Relaxed structures from a DFT study of Fe on Ga's site in GaN (P63mc)

They can include metastable forms and reference structures, such as a clean host or a free molecule. Learned potentials proposed many of the starting structures, and made any amorphous part.

A periodic cell (FeGa149N150, net moment 5 μB), relaxed in HSEsol:
300
Lattice="15.8109 0 0 -7.9054 13.6926 0 0 0 15.4283" pbc="T T T"
Ga 3.166 1.827 0
Ga 6.325 1.826 0
Ga 9.483 1.826 0
Ga 12.642 1.827 0
Ga -1.586 4.568 0
Ga 1.583 4.568 0
Ga 4.743 4.565 -0.001
Ga 7.904 4.565 -0.001
Ga 11.065 4.565 -0.001
Ga -3.165 7.304 0
Ga -0.001 7.303 -0.001
Ga 3.162 7.304 0
Ga 6.323 7.303 -0.001
Ga 9.485 7.303 -0.001
Ga -4.744 10.039 0
Ga -1.582 10.041 -0.001
Ga 1.58 10.042 -0.001
Ga 4.741 10.04 0
Ga 7.904 10.04 -0.001
Ga -6.324 12.775 0
Ga -3.163 12.78 -0.001
Ga -0.001 12.78 -0.001
Ga 3.161 12.78 -0.001
Ga 6.321 12.775 0
N -0.001 1.826 1.949
N 3.162 1.826 1.939
N 6.324 1.826 1.939
N 9.485 1.826 1.939
N 12.646 1.826 1.939
N -1.583 4.566 1.939
N 1.58 4.566 1.939
N 4.742 4.565 1.939
N 7.904 4.565 1.939
N 11.066 4.564 1.939
N -3.164 7.303 1.939
N -0.001 7.303 1.939
N 3.161 7.303 1.939
N 6.323 7.303 1.939
N 9.485 7.303 1.939
N -4.745 10.041 1.939
N -1.582 10.041 1.939
N 1.58 10.041 1.939
N 4.742 10.041 1.939
N 7.904 10.041 1.939
N -6.325 12.779 1.939
N -3.163 12.78 1.939
N -0.001 12.78 1.939
N 3.161 12.78 1.939
N 6.322 12.779 1.939
Ga 1.583 0.911 2.571
Ga 4.743 0.913 2.571
Ga 7.904 0.913 2.571
Ga 11.065 0.913 2.571
Ga 14.226 0.911 2.571
Ga -0.001 3.655 2.571
Ga 3.161 3.652 2.571
Ga 6.323 3.652 2.571
Ga 9.485 3.652 2.571
Ga 12.647 3.652 2.571
Ga -1.583 6.391 2.571
Ga 1.58 6.391 2.571
Ga 4.742 6.39 2.571
Ga 7.904 6.39 2.571
Ga 11.066 6.39 2.571
Ga -3.163 9.129 2.571
Ga -0.001 9.129 2.571
Ga 3.161 9.129 2.571
Ga 6.323 9.128 2.571
Ga 9.485 9.128 2.571
Ga -4.744 11.866 2.571
Ga -1.582 11.867 2.571
Ga 1.58 11.867 2.571
Ga 4.741 11.866 2.571
Ga 7.904 11.867 2.571
N 1.581 0.912 4.511
N 4.743 0.913 4.51
N 7.904 0.913 4.51
N 11.066 0.913 4.51
N 14.227 0.912 4.511
N -0.001 3.653 4.511
N 3.161 3.652 4.51
N 6.323 3.652 4.51
N 9.485 3.652 4.51
N 12.647 3.652 4.51
N -1.583 6.391 4.51
N 1.58 6.391 4.51
N 4.742 6.39 4.51
N 7.904 6.39 4.51
N 11.066 6.39 4.51
N -3.163 9.129 4.51
N -0.001 9.129 4.51
N 3.161 9.129 4.51
N 6.323 9.129 4.51
N 9.485 9.128 4.51
N -4.744 11.867 4.51
N -1.582 11.867 4.51
N 1.58 11.867 4.51
N 4.742 11.867 4.51
N 7.904 11.867 4.51
Ga -0.001 1.826 5.139
Ga 3.162 1.826 5.143
Ga 6.323 1.826 5.142
Ga 9.485 1.826 5.142
Ga 12.647 1.826 5.142
Ga -1.583 4.565 5.143
Ga 1.58 4.565 5.142
Ga 4.742 4.565 5.142
Ga 7.904 4.565 5.142
Ga 11.066 4.565 5.142
Ga -3.164 7.303 5.142
Ga -0.001 7.303 5.142
Ga 3.161 7.303 5.142
Ga 6.323 7.303 5.142
Ga 9.485 7.303 5.142
Ga -4.745 10.041 5.142
Ga -1.582 10.041 5.142
Ga 1.58 10.041 5.142
Ga 4.742 10.041 5.142
Ga 7.904 10.041 5.142
Ga -6.325 12.779 5.143
Ga -3.163 12.78 5.142
Ga -0.001 12.78 5.142
Ga 3.161 12.78 5.142
Ga 6.323 12.779 5.143
N -0.001 1.826 7.08
N 3.161 1.826 7.082
N 6.323 1.826 7.081
N 9.485 1.826 7.081
N 12.647 1.826 7.082
N -1.583 4.565 7.082
N 1.58 4.565 7.082
N 4.742 4.565 7.081
N 7.904 4.564 7.081
N 11.066 4.565 7.081
N -3.164 7.303 7.081
N -0.001 7.303 7.081
N 3.161 7.303 7.081
N 6.323 7.303 7.081
N 9.485 7.303 7.082
N -4.745 10.041 7.082
N -1.582 10.041 7.082
N 1.58 10.041 7.082
N 4.742 10.041 7.081
N 7.904 10.041 7.081
N -6.326 12.78 7.082
N -3.163 12.78 7.081
N -0.001 12.78 7.082
N 3.161 12.78 7.081
N 6.323 12.78 7.082
Ga 1.579 0.913 7.712
Ga 4.742 0.913 7.713
Ga 7.904 0.913 7.713
Ga 11.066 0.913 7.713
Ga 14.229 0.913 7.712
Ga -0.001 3.651 7.712
Ga 3.161 3.652 7.713
Ga 6.323 3.652 7.713
Ga 9.485 3.652 7.713
Ga 12.647 3.652 7.713
Ga -1.582 6.39 7.713
Ga 1.58 6.39 7.713
Ga 4.742 6.39 7.713
Ga 7.904 6.39 7.713
Ga 11.066 6.39 7.713
Ga -3.163 9.129 7.713
Ga -0.001 9.129 7.714
Ga 3.161 9.129 7.713
Ga 6.323 9.129 7.713
Ga 9.485 9.129 7.713
Ga -4.744 11.867 7.713
Ga -1.582 11.867 7.714
Ga 1.58 11.867 7.714
Ga 4.742 11.867 7.713
Ga 7.904 11.867 7.713
N 1.58 0.913 9.652
N 4.742 0.913 9.652
N 7.904 0.913 9.653
N 11.066 0.913 9.653
N 14.228 0.913 9.652
N -0.001 3.652 9.652
N 3.161 3.652 9.652
N 6.323 3.652 9.653
N 9.485 3.652 9.653
N 12.647 3.652 9.652
N -1.582 6.39 9.653
N 1.58 6.391 9.653
N 4.742 6.39 9.653
N 7.904 6.39 9.653
N 11.066 6.39 9.653
N -3.163 9.129 9.653
N -0.001 9.129 9.653
N 3.161 9.129 9.653
N 6.323 9.129 9.653
N 9.485 9.129 9.653
N -4.744 11.867 9.653
N -1.582 11.867 9.653
N 1.58 11.867 9.653
N 4.742 11.867 9.652
N 7.904 11.867 9.652
Ga -0.001 1.826 10.284
Ga 3.161 1.826 10.283
Ga 6.323 1.826 10.285
Ga 9.485 1.826 10.285
Ga 12.647 1.826 10.283
Ga -1.583 4.565 10.283
Ga 1.58 4.565 10.283
Ga 4.742 4.565 10.285
Ga 7.904 4.564 10.285
Ga 11.066 4.565 10.285
Ga -3.164 7.303 10.285
Ga -0.001 7.303 10.285
Ga 3.161 7.303 10.285
Ga 6.323 7.303 10.285
Ga 9.485 7.303 10.285
Ga -4.745 10.041 10.285
Ga -1.582 10.041 10.285
Ga 1.58 10.041 10.285
Ga 4.742 10.041 10.285
Ga 7.904 10.041 10.285
Ga -6.326 12.779 10.283
Ga -3.163 12.78 10.285
Ga -0.001 12.78 10.285
Ga 3.161 12.78 10.285
Ga 6.323 12.779 10.283
N -0.001 1.826 12.224
N 3.162 1.827 12.222
N 6.323 1.826 12.224
N 9.485 1.826 12.224
N 12.646 1.827 12.222
N -1.584 4.565 12.222
N 1.581 4.565 12.222
N 4.742 4.565 12.224
N 7.904 4.565 12.224
N 11.066 4.565 12.224
N -3.164 7.303 12.224
N -0.001 7.303 12.224
N 3.161 7.303 12.224
N 6.323 7.303 12.224
N 9.485 7.303 12.224
N -4.745 10.041 12.224
N -1.582 10.041 12.224
N 1.58 10.041 12.224
N 4.742 10.041 12.224
N 7.904 10.041 12.224
N -6.326 12.778 12.222
N -3.164 12.78 12.224
N -0.001 12.78 12.224
N 3.161 12.78 12.224
N 6.323 12.778 12.222
Ga 1.583 0.911 12.852
Ga 4.742 0.913 12.856
Ga 7.904 0.913 12.856
Ga 11.066 0.913 12.856
Ga 14.226 0.911 12.852
Ga -0.001 3.655 12.852
Ga 3.161 3.652 12.855
Ga 6.323 3.652 12.856
Ga 9.485 3.652 12.856
Ga 12.647 3.652 12.855
Ga -1.583 6.39 12.856
Ga 1.58 6.39 12.856
Ga 4.742 6.39 12.856
Ga 7.904 6.39 12.856
Ga 11.066 6.39 12.856
Ga -3.164 9.129 12.856
Ga -0.001 9.129 12.856
Ga 3.161 9.129 12.856
Ga 6.323 9.128 12.856
Ga 9.485 9.128 12.856
Ga -4.745 11.867 12.856
Ga -1.582 11.867 12.856
Ga 1.58 11.867 12.856
Ga 4.742 11.867 12.856
Ga 7.904 11.867 12.855
N 1.596 0.903 14.79
N 4.746 0.913 14.796
N 7.904 0.913 14.795
N 11.062 0.913 14.796
N 14.212 0.903 14.79
N -0.001 3.671 14.79
N 3.162 3.652 14.795
N 6.324 3.652 14.796
N 9.485 3.652 14.796
N 12.646 3.652 14.795
N -1.585 6.394 14.796
N 1.582 6.394 14.796
N 4.742 6.39 14.796
N 7.904 6.39 14.795
N 11.066 6.39 14.796
N -3.163 9.129 14.795
N -0.001 9.129 14.796
N 3.161 9.129 14.795
N 6.323 9.128 14.796
N 9.485 9.128 14.796
N -4.742 11.863 14.796
N -1.582 11.867 14.796
N 1.58 11.867 14.796
N 4.74 11.863 14.796
N 7.904 11.866 14.795
Fe -0.001 1.826 15.423

A periodic cell (FeGa149N150, charge -1, net moment 4 μB), relaxed in HSEsol:
300
Lattice="15.8109 0 0 -7.9054 13.6926 0 0 0 15.4283" pbc="T T T"
Ga -0.001 1.826 -0.001
Ga 12.647 1.826 -0.001
Ga 1.581 4.564 -0.001
Ga 4.743 4.564 -0.001
Ga 0.001 7.301 0
Ga 3.162 7.303 -0.001
Ga 6.324 7.302 -0.001
Ga 1.582 10.04 0
Ga 4.743 10.041 -0.001
Ga 6.323 12.78 -0.001
N -0.002 1.826 1.939
N 3.16 1.826 1.938
N 6.323 1.827 1.937
N 9.486 1.827 1.938
N 12.647 1.826 1.939
N -1.582 4.563 1.937
N 1.58 4.563 1.939
N 4.742 4.564 1.939
N 7.904 4.564 1.939
N 11.066 4.563 1.938
N -3.164 7.3 1.939
N 0 7.299 1.94
N 3.162 7.302 1.939
N 6.323 7.303 1.939
N 9.484 7.302 1.937
N -4.747 10.042 1.938
N -1.582 10.041 1.93
N 1.583 10.042 1.94
N 4.743 10.042 1.939
N 7.903 10.042 1.938
N -6.328 12.781 1.937
N -3.166 12.782 1.938
N 0.001 12.782 1.939
N 3.162 12.781 1.937
N 6.323 12.78 1.939
Ga 1.58 0.913 2.571
Ga 4.742 0.913 2.569
Ga 7.904 0.913 2.569
Ga 11.066 0.913 2.571
Ga 14.228 0.913 2.572
Ga -0.002 3.652 2.571
Ga 3.161 3.651 2.571
Ga 6.323 3.651 2.571
Ga 9.485 3.651 2.571
Ga 12.647 3.652 2.571
Ga -1.582 6.39 2.569
Ga 1.58 6.39 2.571
Ga 4.742 6.39 2.572
Ga 7.905 6.39 2.571
Ga 11.066 6.39 2.569
Ga -3.161 9.13 2.564
Ga -0.003 9.13 2.565
Ga 3.161 9.128 2.571
Ga 6.323 9.129 2.571
Ga 9.485 9.129 2.569
Ga -4.745 11.868 2.567
Ga -1.582 11.864 2.564
Ga 1.58 11.867 2.569
Ga 4.741 11.867 2.571
Ga 7.904 11.867 2.571
N 1.579 0.914 4.509
N 4.741 0.916 4.506
N 7.904 0.915 4.507
N 11.066 0.913 4.51
N 14.228 0.913 4.511
N -0.002 3.652 4.51
N 3.161 3.652 4.51
N 6.323 3.652 4.51
N 9.485 3.652 4.51
N 12.647 3.652 4.51
N -1.582 6.388 4.505
N 1.581 6.389 4.509
N 4.742 6.39 4.511
N 7.904 6.39 4.51
N 11.064 6.389 4.507
N -3.164 9.129 4.503
N -0.001 9.129 4.504
N 3.162 9.128 4.509
N 6.323 9.129 4.51
N 9.482 9.128 4.506
N -4.748 11.869 4.503
N -1.583 11.867 4.503
N 1.582 11.868 4.505
N 4.742 11.867 4.51
N 7.903 11.868 4.509
Ga -0.001 1.827 5.144
Ga 3.161 1.825 5.143
Ga 6.323 1.824 5.144
Ga 9.484 1.825 5.143
Ga 12.646 1.827 5.144
Ga -1.583 4.567 5.144
Ga 1.579 4.566 5.144
Ga 4.742 4.564 5.144
Ga 7.904 4.564 5.144
Ga 11.066 4.566 5.143
Ga -3.163 7.304 5.138
Ga -0.002 7.305 5.142
Ga 3.16 7.304 5.145
Ga 6.323 7.303 5.144
Ga 9.486 7.304 5.144
Ga -4.745 10.043 5.137
Ga -1.582 10.041 5.148
Ga 1.578 10.041 5.142
Ga 4.741 10.041 5.144
Ga 7.905 10.041 5.143
Ga -6.325 12.78 5.143
Ga -3.165 12.779 5.137
Ga -0.002 12.779 5.138
Ga 3.159 12.779 5.144
Ga 6.322 12.78 5.144
N -0.003 1.827 7.082
N 3.159 1.827 7.08
N 6.322 1.825 7.081
N 9.485 1.827 7.081
N 12.647 1.826 7.082
N -1.583 4.564 7.082
N 1.579 4.564 7.081
N 4.742 4.564 7.082
N 7.904 4.565 7.082
N 11.065 4.564 7.081
N -3.164 7.296 7.068
N -0.001 7.299 7.073
N 3.16 7.303 7.083
N 6.323 7.303 7.082
N 9.485 7.304 7.081
N -4.753 10.047 7.067
N -1.582 10.041 7.079
N 1.583 10.044 7.073
N 4.742 10.042 7.081
N 7.902 10.043 7.08
N -6.329 12.782 7.081
N -3.172 12.785 7.067
N 0.004 12.783 7.068
N 3.161 12.781 7.082
N 6.322 12.781 7.082
Ga 1.579 0.913 7.715
Ga 4.74 0.909 7.717
Ga 7.904 0.908 7.717
Ga 11.064 0.912 7.715
Ga 14.227 0.914 7.714
Ga 6.323 3.649 7.716
Ga -0.002 3.653 7.716
Ga 3.159 3.651 7.716
Ga 9.486 3.651 7.715
Ga 12.647 3.653 7.715
Ga -1.583 6.396 7.715
Ga 1.575 6.392 7.719
Ga 4.74 6.391 7.716
Ga 7.906 6.391 7.716
Ga 11.07 6.393 7.717
Ga -3.171 9.127 7.72
Ga 0.001 9.127 7.733
Ga 3.157 9.131 7.719
Ga 6.322 9.13 7.716
Ga 9.488 9.132 7.717
Ga -4.743 11.866 7.714
Ga -1.585 11.875 7.72
Ga 1.575 11.865 7.715
Ga 4.74 11.867 7.716
Ga 7.904 11.867 7.715
N -3.244 9.096 9.616
N 0.08 9.081 9.635
N -1.595 11.953 9.616
N 1.575 0.915 9.654
N 4.729 0.931 9.653
N 7.912 0.925 9.653
N 11.068 0.914 9.654
N 14.227 0.914 9.654
N 12.647 3.65 9.654
N -0.003 3.65 9.655
N 3.161 3.651 9.654
N 6.323 3.653 9.654
N 9.486 3.651 9.654
N -1.583 6.389 9.652
N 1.591 6.371 9.655
N 4.745 6.389 9.655
N 7.903 6.389 9.654
N 11.06 6.377 9.653
N 3.182 9.129 9.655
N 6.323 9.129 9.654
N 9.464 9.131 9.653
N -4.752 11.872 9.651
N 1.58 11.868 9.652
N 4.742 11.869 9.655
N 7.9 11.87 9.654
Ga -0.004 1.827 10.286
Ga 3.158 1.829 10.286
Ga 6.322 1.821 10.28
Ga 9.485 1.827 10.285
Ga 12.646 1.826 10.285
Ga -1.584 4.571 10.284
Ga 1.581 4.56 10.287
Ga 4.742 4.563 10.284
Ga 7.905 4.564 10.284
Ga 11.066 4.564 10.285
Ga -3.167 7.321 10.276
Ga 0.007 7.307 10.282
Ga 3.159 7.304 10.282
Ga 6.324 7.304 10.284
Ga 9.489 7.306 10.28
Ga -4.744 10.035 10.279
Fe -1.577 10.038 10.274
Ga 1.58 10.033 10.282
Ga 4.746 10.042 10.287
Ga 7.9 10.043 10.286
Ga -6.324 12.779 10.284
Ga -3.157 12.782 10.279
Ga -0.019 12.774 10.276
Ga 3.154 12.778 10.284
Ga 6.321 12.781 10.286
N -0.002 1.826 12.226
N 3.16 1.826 12.227
N 6.323 1.826 12.223
N 9.486 1.827 12.226
N 12.648 1.826 12.226
N -1.582 4.563 12.225
N 1.582 4.56 12.228
N 4.743 4.564 12.225
N 7.904 4.564 12.225
N 11.066 4.563 12.226
N -3.165 7.3 12.223
N 0.005 7.296 12.228
N 3.164 7.301 12.225
N 6.324 7.303 12.225
N 9.485 7.303 12.223
N -4.746 10.04 12.226
N 1.589 10.04 12.228
N 4.747 10.042 12.228
N 7.903 10.042 12.227
N -6.326 12.78 12.225
N -3.163 12.782 12.226
N 0.001 12.783 12.223
N 3.162 12.78 12.225
N 6.323 12.781 12.226
N -1.572 10.035 12.314
Ga 1.58 0.912 12.855
Ga 4.743 0.908 12.853
Ga 7.904 0.908 12.852
Ga 11.065 0.912 12.855
Ga 14.228 0.913 12.856
Ga 3.162 3.65 12.857
Ga 6.324 3.649 12.854
Ga -0.002 3.653 12.856
Ga 9.486 3.651 12.856
Ga 12.648 3.653 12.855
Ga -1.582 6.396 12.851
Ga 1.58 6.389 12.855
Ga 4.742 6.39 12.855
Ga 7.906 6.391 12.854
Ga 11.07 6.393 12.852
Ga -3.147 9.134 12.85
Ga -0.004 9.13 12.859
Ga 3.161 9.129 12.855
Ga 6.325 9.129 12.857
Ga 9.491 9.13 12.853
Ga -4.738 11.864 12.851
Ga -1.579 11.85 12.85
Ga 1.575 11.863 12.851
Ga 4.741 11.867 12.856
Ga 7.906 11.867 12.855
N 1.579 0.914 14.796
N 4.741 0.916 14.796
N 7.906 0.915 14.795
N 11.067 0.913 14.796
N 14.228 0.913 14.797
N -0.001 3.651 14.797
N 3.162 3.651 14.797
N 6.324 3.652 14.795
N 9.485 3.652 14.796
N 12.647 3.651 14.796
N -1.582 6.389 14.796
N 1.583 6.386 14.797
N 4.744 6.389 14.796
N 7.904 6.389 14.795
N 11.065 6.388 14.795
N -3.173 9.123 14.807
N 0.011 9.121 14.811
N 3.166 9.127 14.797
N 6.324 9.128 14.797
N 9.482 9.128 14.796
N -4.745 11.868 14.795
N -1.582 11.878 14.807
N 1.581 11.867 14.796
N 4.743 11.867 14.797
N 7.903 11.868 14.796
Ga 3.162 1.825 15.426
Ga 6.323 1.825 15.425
Ga 9.485 1.826 15.426
Ga -1.582 4.566 15.425
Ga 7.904 4.564 15.427
Ga 11.066 4.565 15.426
Ga -3.164 7.304 15.426
Ga 9.486 7.303 15.425
Ga -4.744 10.04 15.426
Ga -1.582 10.041 15.408
Ga 7.905 10.041 15.426
Ga -6.324 12.779 15.425
Ga -3.162 12.78 15.426
Ga -0.002 12.78 15.426
Ga 3.159 12.779 15.425
